Relaxed point defects in Si3N4 (Fd-3m)

Each is one defect in a periodic cell, named by the atoms that it adds and removes. Nearby atoms may have rearranged, and its site needn't be the most stable one. Unless it was free, the lattice is the bulk crystal's, which may come from another functional.

Fe in place of one Si atom (FeN48Si35, charge -2), loosely relaxed in r2SCAN:
84
Lattice="-7.7302 -3.8651 3.8651 -3.8651 3.8651 7.7302 -3.8651 7.7302 -3.8651" pbc="T T T"
Si -3.873 5.766 -1.966
N -5.747 5.855 -1.877
Si -5.786 7.727 -1.932
N -9.593 3.82 -0.057
N -5.735 7.673 -0.065
Si -1.931 1.938 -0.003
Si -7.734 3.866 0.005
N -7.667 5.731 0.048
Si -5.795 5.798 0.001
N -3.924 5.865 -0.049
N -3.81 1.867 0.066
N -5.857 3.922 0.063
Si -6.776 0.967 0.964
Si -10.619 4.827 0.974
Si -6.768 8.684 0.962
N -3.808 0.057 1.881
N -9.716 1.875 1.877
Si -3.863 1.932 1.933
N -1.986 1.877 1.876
N -7.671 3.91 1.864
Si -5.805 3.869 1.931
N -5.844 5.741 1.878
N -7.8 7.657 1.881
N -7.776 -0.061 2.002
N -5.739 1.989 1.988
N -11.651 3.821 2.001
N -3.918 3.807 1.983
Si -7.718 5.829 1.965
N -9.604 5.856 1.989
Si -9.627 7.742 1.967
Si -4.828 -0.967 2.912
Si -8.702 2.903 2.891
Si -4.825 6.776 2.905
N -7.784 -1.884 3.809
N -9.592 -0.06 3.817
N -3.915 1.998 3.799
N -5.73 3.801 3.806
N -7.803 5.748 3.791
N -9.712 7.657 3.794
Si -7.728 -0.001 3.865
N -5.865 0.06 3.913
N -7.672 1.883 3.922
Si -5.795 1.927 3.867
Si -11.588 3.865 3.86
N -9.729 3.91 3.922
Si -3.861 3.865 3.861
N -11.546 5.73 3.926
Si -9.629 5.83 3.876
Fe -7.728 7.73 3.865
N -5.745 7.803 3.937
N -7.654 9.713 3.938
Si -10.629 0.967 4.818
Si -6.774 4.826 4.819
Si -10.631 8.685 4.825
N -7.681 0.061 5.728
N -5.851 1.888 5.741
N -11.53 3.922 5.737
N -3.804 3.929 5.731
N -9.717 5.74 5.75
Si -7.725 1.928 5.799
Si -9.662 3.868 5.788
Si -11.594 5.798 5.797
N -13.471 5.855 5.846
Si -13.524 7.727 5.807
Si -5.829 7.719 5.764
N -7.656 7.804 5.849
N -9.604 1.988 5.853
N -7.787 3.801 5.864
N -5.74 5.843 5.853
N -11.656 7.673 5.859
Si -8.681 -0.966 6.765
Si -4.817 2.905 6.775
Si -8.688 6.776 6.767
Si -9.661 1.933 7.729
N -7.794 1.997 7.678
N -9.609 3.808 7.675
Si -7.731 3.865 7.733
Si -13.558 5.766 7.72
N -11.641 5.866 7.669
N -9.712 0.057 7.786
N -11.527 1.867 7.783
N -5.861 3.931 7.788
N -9.717 1.877 9.606
Si -11.596 1.938 9.662

Fe in place of one Si atom (FeN48Si35, atomic moments summing to 3.7 μB), relaxed in r2SCAN:
84
Lattice="-7.7302 -3.8651 3.8651 -3.8651 3.8651 7.7302 -3.8651 7.7302 -3.8651" pbc="T T T"
Si -3.874 5.791 -1.925
N -5.75 5.851 -1.869
N -9.529 3.787 -0.134
Si -1.954 1.933 -0.015
Si -7.709 3.868 -0.015
Si -5.803 5.801 0.006
N -3.928 5.849 -0.045
N -5.76 7.672 -0.034
N -3.814 1.873 0.055
N -5.849 3.922 0.058
N -7.669 5.743 0.06
Si -6.756 0.965 0.962
Fe -10.632 4.826 0.962
Si -6.768 8.7 0.969
Si -1.956 -0.003 1.948
N -3.816 0.054 1.876
N -9.725 1.888 1.869
Si -3.867 1.931 1.933
N -1.997 1.876 1.872
N -7.666 3.922 1.874
Si -5.798 3.861 1.936
N -5.851 5.738 1.88
Si -7.714 5.802 1.948
Si -9.654 7.742 1.94
N -7.791 -0.047 1.979
N -5.738 1.986 1.99
N -3.925 3.806 1.992
N -7.778 7.686 1.999
N -11.729 3.788 2.065
N -9.534 5.88 2.06
Si -4.837 -0.975 2.904
Si -8.7 2.91 2.894
Si -4.83 6.765 2.898
N -7.861 -1.851 3.734
N -9.616 -0.047 3.803
N -3.925 1.987 3.808
N -5.741 3.804 3.808
N -7.767 5.86 3.827
N -9.596 7.685 3.816
Si -7.736 0.015 3.859
N -5.86 0.05 3.926
N -7.674 1.88 3.92
Si -5.798 1.932 3.866
Si -11.609 3.869 3.885
N -9.72 3.921 3.928
Si -3.866 3.859 3.864
N -11.534 5.743 3.926
Si -9.647 5.802 3.88
Si -7.726 7.735 3.867
N -5.851 7.79 3.92
N -7.666 9.62 3.928
Si -10.633 0.965 4.839
Si -6.764 4.826 4.83
Si -10.625 8.7 4.826
N -7.668 0.05 5.735
N -5.853 1.88 5.741
N -11.536 3.922 5.744
N -3.807 3.92 5.733
N -9.714 5.738 5.742
N -7.675 7.79 5.743
Si -7.728 1.932 5.797
Si -9.659 3.861 5.796
Si -11.589 5.801 5.792
N -13.464 5.851 5.844
N -5.758 5.859 5.836
N -11.629 7.672 5.834
Si -5.801 7.735 5.794
N -9.605 1.986 5.857
N -7.786 3.804 5.854
Si -8.691 -0.975 6.757
Si -4.827 2.909 6.768
Si -8.696 6.765 6.764
Si -9.661 1.931 7.728
N -7.787 1.987 7.67
N -9.603 3.806 7.67
Si -7.73 3.858 7.729
Si -13.519 5.791 7.72
N -11.639 5.849 7.666
N -9.718 0.055 7.779
N -11.54 1.874 7.781
N -5.862 3.921 7.788
Si -9.647 -0.003 9.639
Si -11.609 1.932 9.641
N -9.722 1.876 9.597

Fe in place of one Si atom (FeN48Si35, charge +2, atomic moments summing to 3.7 μB), relaxed in r2SCAN:
84
Lattice="-7.7302 -3.8651 3.8651 -3.8651 3.8651 7.7302 -3.8651 7.7302 -3.8651" pbc="T T T"
Si -3.862 5.81 -1.92
N -5.734 5.858 -1.878
N -9.605 3.809 -0.056
N -5.734 7.673 -0.059
Si -1.931 1.935 0.005
Si -7.728 3.865 -0.001
Si -5.795 5.797 0
N -3.917 5.855 -0.05
N -3.812 1.872 0.054
N -5.857 3.922 0.059
N -7.674 5.741 0.05
Si -6.743 8.712 0.949
Si -6.76 0.962 0.965
Si -10.628 4.835 0.965
Si -9.649 0.001 1.944
Si -1.929 0.007 1.933
N -3.804 0.062 1.875
N -9.721 1.867 1.871
Si -3.863 1.933 1.933
N -1.984 1.878 1.878
N -7.672 3.921 1.876
Si -5.796 3.858 1.932
N -5.858 5.738 1.878
Si -7.729 5.785 1.919
N -7.786 7.665 1.946
N -7.783 -0.063 1.988
N -5.741 1.988 1.986
N -11.648 3.809 1.988
N -3.922 3.803 1.989
N -9.6 5.863 1.993
Si -4.828 -0.962 2.896
Si -8.693 2.895 2.899
Si -4.813 6.749 2.88
N -7.781 -1.871 3.812
N -9.605 -0.063 3.811
N -3.914 1.993 3.811
N -5.737 3.799 3.81
N -7.788 5.81 3.806
N -9.649 7.665 3.807
Si -7.728 0 3.865
N -5.851 0.063 3.919
N -7.675 1.871 3.918
Si -5.795 1.93 3.86
Si -11.593 3.865 3.865
N -9.716 3.921 3.92
Si -3.86 3.865 3.862
N -11.543 5.741 3.919
Si -9.674 5.786 3.864
Fe -7.729 7.73 3.865
N -5.809 7.796 3.923
N -7.669 9.651 3.925
Si -10.629 0.962 4.834
Si -6.747 4.811 4.846
Si -10.644 8.713 4.851
N -7.674 0.063 5.742
N -5.848 1.868 5.745
N -11.535 3.922 5.735
N -3.808 3.931 5.739
N -9.716 5.738 5.735
Si -5.808 -0.001 5.786
Si -7.733 1.931 5.798
Si -9.661 3.858 5.796
Si -11.593 5.798 5.797
N -7.67 7.796 5.786
N -9.607 1.988 5.851
N -7.783 3.8 5.856
N -13.471 5.857 5.859
N -5.743 5.862 5.85
N -11.652 7.673 5.859
Si -4.844 2.919 6.748
Si -8.697 -0.962 6.765
Si -8.714 6.748 6.78
Si -9.661 1.933 7.73
N -7.782 1.993 7.679
N -9.604 3.803 7.671
Si -7.731 3.865 7.733
Si -13.513 5.81 7.731
N -11.643 5.855 7.675
N -9.718 0.063 7.789
N -11.54 1.872 7.781
N -5.854 3.931 7.785
N -9.715 1.877 9.608
Si -9.66 0.007 9.663
Si -11.589 1.935 9.662

Fe in place of one Si atom (FeN48Si35, charge -4), relaxed in r2SCAN:
84
Lattice="-7.7302 -3.8651 3.8651 -3.8651 3.8651 7.7302 -3.8651 7.7302 -3.8651" pbc="T T T"
Si -3.873 5.766 -1.967
N -5.743 5.854 -1.873
Si -5.787 7.725 -1.933
N -9.588 3.818 -0.06
N -5.731 7.671 -0.061
Si -1.929 1.937 -0.002
Si -7.733 3.865 0.004
N -7.675 5.74 0.037
Si -5.795 5.798 0.001
N -3.915 5.856 -0.039
N -3.816 1.875 0.059
N -5.86 3.924 0.061
Si -6.748 0.944 0.993
Si -10.596 4.808 0.997
Si -6.751 8.67 0.98
N -3.807 0.058 1.875
N -9.722 1.874 1.871
Si -3.863 1.932 1.932
N -1.992 1.872 1.871
N -7.668 3.913 1.859
Si -5.804 3.87 1.932
N -5.848 5.742 1.873
N -7.801 7.656 1.885
N -7.777 -0.062 2.008
N -5.734 1.994 1.993
N -11.653 3.818 2.006
N -3.92 3.807 1.989
Si -7.718 5.828 1.966
N -9.599 5.856 1.995
Si -9.628 7.742 1.965
Si -4.856 -0.944 2.883
Si -8.724 2.923 2.868
Si -4.843 6.791 2.888
N -7.776 -1.895 3.817
N -9.586 -0.061 3.815
N -3.91 1.99 3.805
N -5.723 3.801 3.805
N -7.793 5.735 3.801
N -9.708 7.656 3.792
Si -7.728 -0.001 3.865
N -5.87 0.062 3.915
N -7.68 1.894 3.914
Si -5.796 1.928 3.866
Si -11.589 3.865 3.861
N -9.734 3.913 3.925
Si -3.86 3.865 3.861
N -11.556 5.74 3.918
Si -9.627 5.829 3.875
Fe -7.729 7.73 3.865
N -5.749 7.805 3.938
N -7.664 9.726 3.928
Si -10.601 0.944 4.846
Si -6.749 4.805 4.844
Si -10.613 8.67 4.842
N -7.679 0.063 5.722
N -5.857 1.885 5.736
N -11.533 3.924 5.733
N -3.803 3.929 5.724
N -9.72 5.741 5.745
Si -7.726 1.929 5.798
Si -9.661 3.869 5.789
Si -11.594 5.798 5.797
Si -13.525 7.726 5.806
Si -5.828 7.719 5.765
N -7.655 7.805 5.845
N -9.6 1.993 5.859
N -7.788 3.802 5.87
N -5.735 5.845 5.859
N -13.467 5.854 5.851
N -11.653 7.671 5.862
Si -8.709 -0.943 6.737
Si -8.705 6.79 6.75
Si -4.842 2.926 6.75
Si -9.66 1.933 7.729
N -7.788 1.989 7.683
N -9.604 3.807 7.674
Si -7.731 3.865 7.734
Si -13.559 5.767 7.721
N -11.631 5.856 7.677
N -9.718 0.058 7.787
N -11.533 1.875 7.778
N -5.868 3.93 7.79
N -9.722 1.872 9.6
Si -11.596 1.937 9.663

Fe in place of one Si atom (FeN48Si35, charge -3, atomic moments summing to 0.4 μB), relaxed in r2SCAN:
84
Lattice="-7.7302 -3.8651 3.8651 -3.8651 3.8651 7.7302 -3.8651 7.7302 -3.8651" pbc="T T T"
Si -3.873 5.765 -1.966
N -5.745 5.854 -1.875
Si -5.786 7.726 -1.932
N -9.591 3.818 -0.059
N -5.732 7.673 -0.062
Si -1.931 1.936 -0.002
Si -7.734 3.865 0.006
N -7.671 5.735 0.042
Si -5.795 5.798 -0.001
N -3.919 5.86 -0.042
N -3.814 1.872 0.063
N -5.859 3.923 0.062
Si -6.761 0.954 0.98
Si -10.61 4.819 0.983
Si -6.76 8.679 0.971
N -3.807 0.058 1.879
N -9.72 1.876 1.873
Si -3.863 1.933 1.932
N -1.99 1.874 1.874
N -7.67 3.912 1.863
Si -5.804 3.869 1.932
N -5.847 5.741 1.874
N -7.799 7.657 1.883
N -7.778 -0.063 2.005
N -5.736 1.991 1.99
N -11.651 3.818 2.001
N -3.919 3.808 1.986
Si -7.719 5.83 1.966
N -9.602 5.855 1.991
Si -9.626 7.741 1.967
Si -4.843 -0.954 2.898
Si -8.712 2.911 2.881
Si -4.834 6.783 2.896
N -7.781 -1.888 3.811
N -9.588 -0.063 3.815
N -3.912 1.994 3.802
N -5.725 3.802 3.805
N -7.796 5.74 3.797
N -9.71 7.657 3.794
Si -7.728 0 3.865
N -5.868 0.063 3.915
N -7.675 1.889 3.918
Si -5.795 1.929 3.866
Si -11.587 3.865 3.858
N -9.73 3.912 3.923
Si -3.859 3.865 3.861
N -11.551 5.735 3.922
Si -9.627 5.83 3.875
Fe -7.728 7.73 3.865
N -5.746 7.803 3.936
N -7.66 9.72 3.934
Si -10.613 0.954 4.832
Si -6.759 4.815 4.834
Si -10.623 8.678 4.833
N -7.678 0.063 5.725
N -5.855 1.884 5.738
N -11.531 3.923 5.734
N -3.804 3.928 5.728
N -9.718 5.741 5.746
Si -7.727 1.929 5.798
Si -9.661 3.869 5.788
Si -11.593 5.798 5.798
N -13.468 5.855 5.848
Si -13.525 7.727 5.806
Si -5.83 7.72 5.763
N -7.657 7.803 5.847
N -9.603 1.991 5.857
N -7.788 3.802 5.867
N -5.736 5.846 5.857
N -11.656 7.673 5.861
Si -8.695 -0.954 6.75
Si -4.832 2.915 6.762
Si -8.697 6.782 6.759
Si -9.661 1.932 7.73
N -7.791 1.994 7.68
N -9.607 3.807 7.674
Si -7.732 3.865 7.734
Si -13.559 5.765 7.72
N -11.635 5.86 7.674
N -9.714 0.057 7.786
N -11.531 1.872 7.779
N -5.865 3.928 7.79
N -9.718 1.874 9.604
Si -11.594 1.936 9.661

Fe in place of one Si atom (FeN48Si35, charge -1, atomic moments summing to 1 μB), relaxed in r2SCAN:
84
Lattice="-7.7302 -3.8651 3.8651 -3.8651 3.8651 7.7302 -3.8651 7.7302 -3.8651" pbc="T T T"
Si -3.869 5.786 -1.95
N -5.743 5.856 -1.876
Si -5.79 7.73 -1.932
N -9.595 3.818 -0.058
N -3.923 5.861 -0.051
N -5.736 7.674 -0.061
Si -1.932 1.936 -0.002
Si -7.731 3.865 0.003
Si -5.796 5.798 0
N -3.809 1.871 0.062
N -5.855 3.921 0.06
N -7.668 5.734 0.051
Si -6.769 0.967 0.964
Si -10.623 4.829 0.97
Si -6.762 8.693 0.962
N -3.807 0.057 1.879
N -9.717 1.876 1.876
Si -3.863 1.933 1.932
N -1.988 1.877 1.875
N -7.671 3.913 1.867
Si -5.801 3.865 1.931
N -5.848 5.739 1.876
Si -9.646 7.732 1.946
N -7.793 7.658 1.916
N -7.781 -0.058 1.996
N -5.738 1.988 1.99
N -11.651 3.818 1.998
N -3.919 3.808 1.986
Si -7.722 5.809 1.95
N -9.604 5.854 1.989
Si -4.828 -0.967 2.906
Si -8.698 2.901 2.895
Si -4.825 6.768 2.899
N -7.785 -1.88 3.808
N -9.597 -0.058 3.812
N -3.917 1.994 3.803
N -5.732 3.803 3.808
N -7.803 5.767 3.79
N -9.677 7.658 3.8
Si -7.728 0 3.865
N -5.859 0.058 3.918
N -7.671 1.879 3.922
Si -5.794 1.93 3.867
Si -11.59 3.865 3.862
N -9.726 3.913 3.922
Si -3.861 3.865 3.863
N -11.542 5.734 3.925
Si -9.643 5.81 3.871
Fe -7.728 7.73 3.865
N -5.779 7.803 3.93
N -7.653 9.694 3.94
Si -10.629 0.967 4.824
Si -6.768 4.824 4.825
Si -10.631 8.693 4.831
N -7.675 0.058 5.734
N -5.851 1.88 5.742
N -11.533 3.921 5.738
N -3.806 3.928 5.734
N -9.717 5.739 5.745
Si -7.726 1.929 5.799
Si -9.662 3.865 5.792
Si -11.593 5.798 5.797
N -13.469 5.856 5.85
Si -13.525 7.73 5.803
Si -5.81 7.729 5.784
N -7.663 7.803 5.814
N -9.603 1.988 5.855
N -7.786 3.803 5.861
N -5.74 5.85 5.853
N -11.654 7.675 5.857
Si -8.687 -0.967 6.765
Si -4.823 2.906 6.77
Si -8.694 6.768 6.768
Si -9.661 1.933 7.73
N -7.79 1.994 7.676
N -9.608 3.808 7.674
Si -7.73 3.865 7.732
Si -13.544 5.786 7.724
N -11.644 5.861 7.67
N -9.714 0.057 7.786
N -11.532 1.871 7.784
N -5.859 3.928 7.788
N -9.718 1.877 9.605
Si -11.595 1.936 9.661

Fe in place of one Si atom (FeN48Si35, charge +1, atomic moments summing to 2.9 μB), relaxed in r2SCAN:
84
Lattice="-7.7302 -3.8651 3.8651 -3.8651 3.8651 7.7302 -3.8651 7.7302 -3.8651" pbc="T T T"
Si -3.861 5.81 -1.919
N -5.731 5.855 -1.876
N -9.605 3.812 -0.056
N -3.92 5.854 -0.053
N -5.735 7.676 -0.06
Si -1.93 1.935 0.005
Si -7.727 3.865 -0.001
Si -5.796 5.798 0
N -3.807 1.873 0.058
N -5.857 3.919 0.059
N -7.672 5.742 0.052
Si -6.744 8.714 0.947
Si -6.757 0.964 0.966
Si -10.63 4.835 0.963
Si -9.647 0 1.946
Si -1.931 0.007 1.931
N -3.805 0.057 1.875
N -9.723 1.869 1.87
Si -3.863 1.933 1.932
N -1.989 1.877 1.874
N -7.672 3.918 1.876
Si -5.795 3.858 1.934
N -5.86 5.74 1.875
Si -7.73 5.785 1.919
N -7.787 7.669 1.943
N -7.781 -0.057 1.988
N -5.738 1.988 1.99
N -11.649 3.812 1.988
N -3.922 3.808 1.99
N -9.598 5.862 1.995
Si -4.829 -0.963 2.894
Si -8.691 2.895 2.902
Si -4.81 6.746 2.881
N -7.785 -1.873 3.808
N -9.605 -0.057 3.812
N -3.919 1.992 3.806
N -5.737 3.805 3.81
N -7.79 5.809 3.803
N -9.65 7.668 3.806
Si -7.728 0 3.865
N -5.851 0.057 3.918
N -7.671 1.873 3.922
Si -5.796 1.93 3.86
Si -11.594 3.865 3.866
N -9.717 3.918 3.921
Si -3.861 3.865 3.863
N -11.541 5.742 3.922
Si -9.674 5.785 3.863
Fe -7.728 7.73 3.865
N -5.807 7.792 3.924
N -7.667 9.652 3.926
Si -10.627 0.964 4.836
Si -6.745 4.812 4.848
Si -10.646 8.714 4.849
N -7.675 0.057 5.742
N -5.852 1.868 5.741
N -11.534 3.919 5.736
N -3.808 3.926 5.739
N -9.717 5.74 5.733
Si -5.81 0 5.783
Si -7.733 1.93 5.797
Si -9.659 3.858 5.799
Si -11.593 5.798 5.798
N -7.669 7.792 5.786
N -9.603 1.988 5.856
N -7.783 3.805 5.856
N -13.469 5.855 5.862
N -5.739 5.862 5.854
N -11.653 7.676 5.859
Si -4.847 2.918 6.747
Si -8.699 -0.964 6.764
Si -8.712 6.746 6.783
Si -9.661 1.933 7.73
N -7.787 1.992 7.674
N -9.603 3.808 7.672
Si -7.73 3.865 7.732
Si -13.512 5.81 7.732
N -11.646 5.854 7.673
N -9.718 0.057 7.788
N -11.535 1.874 7.786
N -5.855 3.926 7.785
N -9.718 1.877 9.604
Si -9.663 0.007 9.662
Si -11.588 1.935 9.663
